Relaxed structures: P63/mmc Zr(0001) on I4/mcm Ta2Si(112)

9 cells of Zr(0001) on 2 of Ta2Si(112), with [2-1-10] along [1-31]; the film is strained by +3.6% and +3.5% in the plane and −2.3% along its normal. The learned potential PET-MAD placed the film on the substrate, for up to three pairs of terminations. DFT then relaxed up to 6 Å on each side of the interface, with the rest of the substrate held and the rest of the film rigid, and the same atoms of each slab alone.

The interface (Si24Ta48Zr45), relaxed in r2SCAN+rVV10:
117
Lattice="5.0281 8.7009 0 -5.0281 8.7009 0 0 0 38.4" pbc="T T F"
Ta -3.119 6.529 7.451
Ta 1.909 6.529 7.451
Si -1.759 4.323 7.586
Si -1.757 8.729 7.587
Si 3.271 8.729 7.587
Si -1.759 13.024 7.586
Ta 0.794 3.595 7.962
Ta -4.233 9.467 7.962
Ta 0.795 9.467 7.962
Ta 0.794 12.296 7.962
Ta -0.569 6.526 8.557
Ta -0.569 15.227 8.557
Ta -1.897 10.878 9.132
Ta 3.132 10.878 9.132
Si -0.648 4.337 9.979
Ta 1.904 5.105 9.96
Ta -3.125 7.948 9.953
Ta 1.904 7.948 9.953
Si -0.649 8.718 9.978
Si 4.379 8.718 9.978
Si -0.648 13.038 9.979
Ta 1.904 13.806 9.96
Ta 0.715 2.176 10.658
Ta 0.715 10.877 10.658
Ta -0.686 6.527 11.454
Ta -0.686 15.228 11.454
Ta -1.89 3.55 12.134
Si 0.619 4.347 12.125
Si -4.408 8.707 12.123
Si 0.62 8.707 12.123
Ta -1.889 9.499 12.137
Ta 3.139 9.499 12.137
Ta -1.89 12.251 12.134
Si 0.619 13.048 12.125
Ta -3.14 6.526 12.827
Ta 1.888 6.526 12.827
Ta 0.585 2.175 13.582
Ta 0.585 10.876 13.582
Si 1.88 4.354 14.308
Ta -0.63 5.104 14.308
Ta -0.632 7.947 14.311
Ta 4.4 7.949 14.31
Si -3.143 8.707 14.31
Si 1.875 8.696 14.31
Si 1.885 13.045 14.31
Ta -0.628 13.806 14.31
Ta -1.859 10.887 15.025
Ta 3.164 10.86 15.016
Ta -3.157 6.526 15.777
Ta 1.843 6.526 15.792
Ta 0.62 3.609 16.49
Si -1.87 4.325 16.499
Si -1.871 8.719 16.518
Si 3.135 8.698 16.5
Ta -4.432 9.444 16.477
Ta 0.615 9.44 16.499
Ta 0.6 12.304 16.485
Si -1.886 13.048 16.5
Ta -0.581 15.224 17.137
Ta -0.6 6.521 17.268
Ta 3.135 10.843 18.002
Ta -1.875 10.916 18.014
Ta 1.839 5.103 18.615
Ta -3.126 7.926 18.615
Ta 1.823 7.945 18.621
Ta 1.925 13.852 18.581
Si 4.37 8.508 18.732
Si -0.634 13.254 18.748
Si -0.601 4.336 18.89
Si -0.615 8.707 18.908
Ta 0.68 2.043 18.989
Ta 0.673 10.992 19.03
Zr -0.65 6.511 20.562
Zr 2.916 6.536 20.933
Zr -2.247 9.488 21.041
Zr 2.824 12.219 20.993
Zr 1.084 15.092 21.14
Zr 4.286 9.429 21.166
Zr -0.821 12.315 21.171
Zr 1 3.731 21.29
Zr 1.064 9.222 21.288
Zr -2.152 5.43 23.534
Zr 1.065 5.657 23.525
Zr -0.702 2.549 23.649
Zr -0.745 8.299 23.569
Zr -3.958 8.413 23.581
Zr 1.066 11.364 23.563
Zr -0.665 14.173 23.595
Zr 2.789 8.32 23.659
Zr -2.274 11.197 23.65
Zr 1.051 3.565 26.079
Zr -0.625 6.465 26.079
Zr 2.727 6.465 26.079
Zr -2.301 9.366 26.079
Zr 1.051 9.366 26.079
Zr 4.403 9.366 26.079
Zr -0.625 12.266 26.079
Zr 2.727 12.266 26.079
Zr 1.051 15.166 26.079
Zr -0.629 2.606 28.644
Zr -2.305 5.506 28.644
Zr 1.047 5.506 28.644
Zr -3.981 8.407 28.644
Zr -0.629 8.407 28.644
Zr 2.723 8.407 28.644
Zr -2.305 11.307 28.644
Zr 1.047 11.307 28.644
Zr -0.629 14.207 28.644
Zr 1.043 3.57 31.018
Zr -0.633 6.47 31.018
Zr 2.719 6.47 31.018
Zr -2.309 9.37 31.018
Zr 1.043 9.37 31.018
Zr 4.395 9.37 31.018
Zr -0.633 12.271 31.018
Zr 2.719 12.271 31.018
Zr 1.043 15.171 31.018

The strained slab of P63/mmc Zr(0001) alone (Zr45), relaxed in r2SCAN+rVV10:
45
Lattice="5.0281 8.7009 0 -5.0281 8.7009 0 0 0 23.04" pbc="T T F"
Zr -0.268 0.695 6.606
Zr -1.94 3.595 6.606
Zr 1.411 3.592 6.608
Zr -3.616 6.492 6.608
Zr -0.267 6.493 6.606
Zr 3.087 6.496 6.607
Zr -1.94 9.397 6.604
Zr 1.411 9.395 6.607
Zr -0.265 12.297 6.606
Zr -0.265 2.62 8.965
Zr -1.939 5.521 8.966
Zr 1.413 5.522 8.963
Zr -3.615 8.424 8.962
Zr -0.264 8.421 8.963
Zr 3.089 8.422 8.965
Zr -1.937 11.321 8.965
Zr 1.413 11.323 8.963
Zr -0.265 14.223 8.965
Zr -0.257 0.666 11.524
Zr -1.933 3.567 11.524
Zr 1.419 3.567 11.524
Zr -3.61 6.467 11.524
Zr -0.257 6.467 11.524
Zr 3.095 6.467 11.524
Zr -1.933 9.367 11.524
Zr 1.419 9.367 11.524
Zr -0.257 12.268 11.524
Zr -0.261 2.608 14.089
Zr -1.937 5.508 14.089
Zr 1.415 5.508 14.089
Zr -3.613 8.408 14.089
Zr -0.261 8.408 14.089
Zr 3.091 8.408 14.089
Zr -1.937 11.309 14.089
Zr 1.415 11.309 14.089
Zr -0.261 14.209 14.089
Zr -0.266 0.671 16.463
Zr -1.942 3.571 16.463
Zr 1.411 3.571 16.463
Zr -3.618 6.472 16.463
Zr -0.266 6.472 16.463
Zr 3.087 6.472 16.463
Zr -1.942 9.372 16.463
Zr 1.411 9.372 16.463
Zr -0.265 12.272 16.463

The interface (Si24Ta48Zr45), relaxed in r2SCAN+rVV10:
117
Lattice="5.0281 8.7009 0 -5.0281 8.7009 0 0 0 38.4" pbc="T T F"
Ta -1.964 10.882 7.202
Ta 3.065 10.882 7.202
Ta -3.292 6.527 8.044
Ta 1.736 6.528 8.044
Si -1.799 4.441 8.231
Si -1.8 8.615 8.22
Si 3.228 8.615 8.22
Si -1.799 13.142 8.231
Ta 0.725 3.577 8.422
Ta -4.307 9.48 8.432
Ta 0.721 9.48 8.432
Ta 0.725 12.278 8.422
Ta -0.607 6.53 9.223
Ta -0.607 15.231 9.223
Ta -1.942 10.879 9.845
Ta 3.086 10.879 9.845
Si -0.63 4.324 10.563
Ta 1.909 5.104 10.574
Ta -3.12 7.946 10.569
Ta 1.908 7.946 10.569
Si -0.634 8.73 10.566
Si 4.394 8.73 10.566
Si -0.631 13.025 10.563
Ta 1.909 13.805 10.574
Ta 0.688 2.175 11.25
Ta 0.688 10.876 11.25
Ta -0.7 6.526 12.076
Ta -0.701 15.227 12.076
Ta -1.91 3.597 12.739
Si 0.604 4.351 12.739
Si -4.424 8.701 12.739
Si 0.604 8.701 12.739
Ta -1.91 9.454 12.739
Ta 3.118 9.454 12.739
Ta -1.91 12.298 12.739
Si 0.604 13.051 12.739
Ta -3.14 6.526 13.452
Ta 1.888 6.526 13.452
Ta 0.585 2.175 14.207
Ta 0.585 10.876 14.207
Si 1.862 4.349 14.921
Ta -0.654 5.11 14.932
Ta 4.375 7.945 14.924
Ta -0.653 7.951 14.939
Si -3.169 8.698 14.93
Si 1.861 8.706 14.932
Si 1.862 13.056 14.931
Ta -0.651 13.805 14.925
Ta -1.873 10.868 15.619
Ta 3.161 10.886 15.635
Ta -3.2 6.531 16.398
Ta 1.825 6.524 16.392
Ta 0.6 3.577 17.09
Si -1.906 4.354 17.135
Si -1.898 8.712 17.122
Si 3.129 8.712 17.105
Ta -4.419 9.456 17.114
Ta 0.602 9.477 17.117
Ta 0.623 12.286 17.108
Si -1.89 13.024 17.082
Ta -0.627 6.538 17.817
Ta -0.628 15.206 17.804
Ta -2.006 10.874 18.588
Ta 3.009 10.876 18.601
Ta 1.882 5.123 19.134
Ta -3.217 7.904 19.221
Ta 1.847 7.941 19.186
Si -0.635 4.386 19.291
Si -0.665 8.7 19.335
Si 4.347 8.668 19.316
Si -0.657 13.019 19.32
Ta 1.82 13.839 19.292
Zr 0.58 2.15 20.162
Zr 0.605 10.897 20.401
Zr -0.964 15.185 20.937
Zr 0.053 6.52 20.992
Zr -1.915 3.756 21.547
Zr -2.178 12.392 21.54
Zr 3.011 9.347 21.577
Zr -1.99 9.536 21.56
Zr -2.791 6.707 21.871
Zr 0.868 2.409 23.681
Zr 0.826 8.231 23.705
Zr 0.838 13.873 23.708
Zr 2.608 5.684 23.798
Zr 4.665 8.142 23.802
Zr -0.459 11.118 23.757
Zr -0.601 5.302 23.869
Zr 2.714 11.153 24.058
Zr -2.259 8.467 24.169
Zr -0.668 3.47 26.322
Zr -2.344 6.371 26.322
Zr 1.008 6.371 26.322
Zr -4.02 9.271 26.322
Zr -0.668 9.271 26.322
Zr 2.684 9.271 26.322
Zr -2.344 12.171 26.322
Zr 1.008 12.171 26.322
Zr -0.668 15.072 26.322
Zr 1.005 2.511 28.887
Zr -0.671 5.412 28.887
Zr 2.681 5.412 28.887
Zr -2.348 8.312 28.887
Zr 1.005 8.312 28.887
Zr 4.357 8.312 28.887
Zr -0.671 11.212 28.887
Zr 2.681 11.212 28.887
Zr 1.005 14.113 28.887
Zr -0.676 3.475 31.262
Zr -2.352 6.375 31.262
Zr 1 6.375 31.262
Zr -4.028 9.276 31.262
Zr -0.676 9.276 31.262
Zr 2.676 9.276 31.262
Zr -2.352 12.176 31.262
Zr 1 12.176 31.262
Zr -0.676 15.076 31.262

The interface (Si24Ta48Zr45), relaxed in r2SCAN+rVV10:
117
Lattice="5.0281 8.7009 0 -5.0281 8.7009 0 0 0 38.4" pbc="T T F"
Si -1.731 4.392 7.373
Si -1.726 8.662 7.371
Si 3.303 8.662 7.371
Si -1.731 13.093 7.373
Ta 0.773 3.519 7.64
Ta -4.251 9.54 7.641
Ta 0.777 9.54 7.641
Ta 0.773 12.22 7.64
Ta -0.479 6.526 8.265
Ta -0.479 15.227 8.265
Ta -1.872 10.877 8.808
Ta 3.156 10.877 8.808
Si -0.645 4.323 9.633
Ta 1.884 5.106 9.595
Ta -3.143 7.946 9.591
Ta 1.885 7.946 9.591
Si -0.644 8.732 9.632
Si 4.384 8.732 9.632
Si -0.645 13.024 9.633
Ta 1.884 13.807 9.595
Ta 0.73 2.176 10.35
Ta 0.73 10.877 10.35
Ta -0.692 6.528 11.066
Ta -0.692 15.229 11.066
Ta -1.89 3.562 11.775
Si 0.62 4.359 11.777
Si -4.406 8.694 11.776
Si 0.622 8.694 11.776
Ta -1.889 9.488 11.778
Ta 3.139 9.488 11.778
Ta -1.89 12.262 11.775
Si 0.62 13.06 11.777
Ta -3.14 6.526 12.473
Ta 1.888 6.526 12.473
Ta 0.585 2.175 13.229
Ta 0.585 10.876 13.229
Si 1.868 4.351 13.942
Ta -0.646 5.104 13.942
Ta -0.646 7.948 13.942
Ta 4.382 7.948 13.942
Si -3.16 8.701 13.942
Si 1.868 8.701 13.942
Si 1.868 13.051 13.942
Ta -0.646 13.804 13.942
Ta -1.869 10.88 14.685
Ta 3.158 10.874 14.685
Ta -3.206 6.529 15.425
Ta 1.852 6.529 15.404
Ta 0.593 3.593 16.093
Si -1.929 4.365 16.131
Si -1.928 8.688 16.127
Ta -4.447 9.432 16.135
Ta 0.595 9.46 16.097
Ta 0.578 12.322 16.134
Si 3.117 8.68 16.182
Si -1.917 13.083 16.182
Ta -0.592 6.533 16.735
Ta -0.592 15.23 16.915
Ta -1.941 10.869 17.572
Ta 3.107 10.894 17.593
Si -0.673 4.375 18.244
Si -0.695 8.693 18.259
Ta 1.793 5.097 18.381
Ta 1.774 7.943 18.359
Ta -3.184 7.956 18.367
Ta 1.842 13.804 18.359
Si 4.364 8.783 18.52
Si -0.646 12.964 18.521
Ta 0.693 10.776 18.743
Ta 0.698 2.26 18.794
Ta -0.69 6.535 19.57
Ta -0.697 15.23 19.668
Zr -2.212 12.163 20.715
Zr -0.782 3.769 20.817
Zr 2.765 9.534 20.751
Zr -0.754 9.29 20.893
Zr -4.178 9.225 21.047
Zr -2.956 6.508 21.128
Zr 0.93 12.41 21.071
Zr 1.534 6.473 21.159
Zr -0.763 14.673 22.192
Zr -0.761 5.619 23.4
Zr 0.91 2.632 23.506
Zr -0.759 11.348 23.517
Zr -2.438 8.477 23.589
Zr 0.994 8.503 23.563
Zr 4.261 8.532 23.645
Zr 2.707 11.283 23.554
Zr 2.296 5.407 23.852
Zr 1.194 14.117 23.88
Zr -0.74 3.589 26.114
Zr -2.416 6.489 26.114
Zr 0.936 6.489 26.114
Zr -4.093 9.389 26.114
Zr -0.74 9.389 26.114
Zr 2.612 9.389 26.114
Zr -2.416 12.29 26.114
Zr 0.936 12.29 26.114
Zr -0.74 15.19 26.114
Zr 0.932 2.629 28.679
Zr -0.744 5.53 28.679
Zr 2.608 5.53 28.679
Zr -2.42 8.43 28.679
Zr 0.932 8.43 28.679
Zr 4.284 8.43 28.679
Zr -0.744 11.33 28.679
Zr 2.608 11.33 28.679
Zr 0.932 14.231 28.679
Zr -0.748 3.593 31.054
Zr -2.425 6.494 31.054
Zr 0.928 6.494 31.054
Zr -4.101 9.394 31.054
Zr -0.748 9.394 31.054
Zr 2.604 9.394 31.054
Zr -2.425 12.294 31.054
Zr 0.928 12.294 31.054
Zr -0.748 15.194 31.054
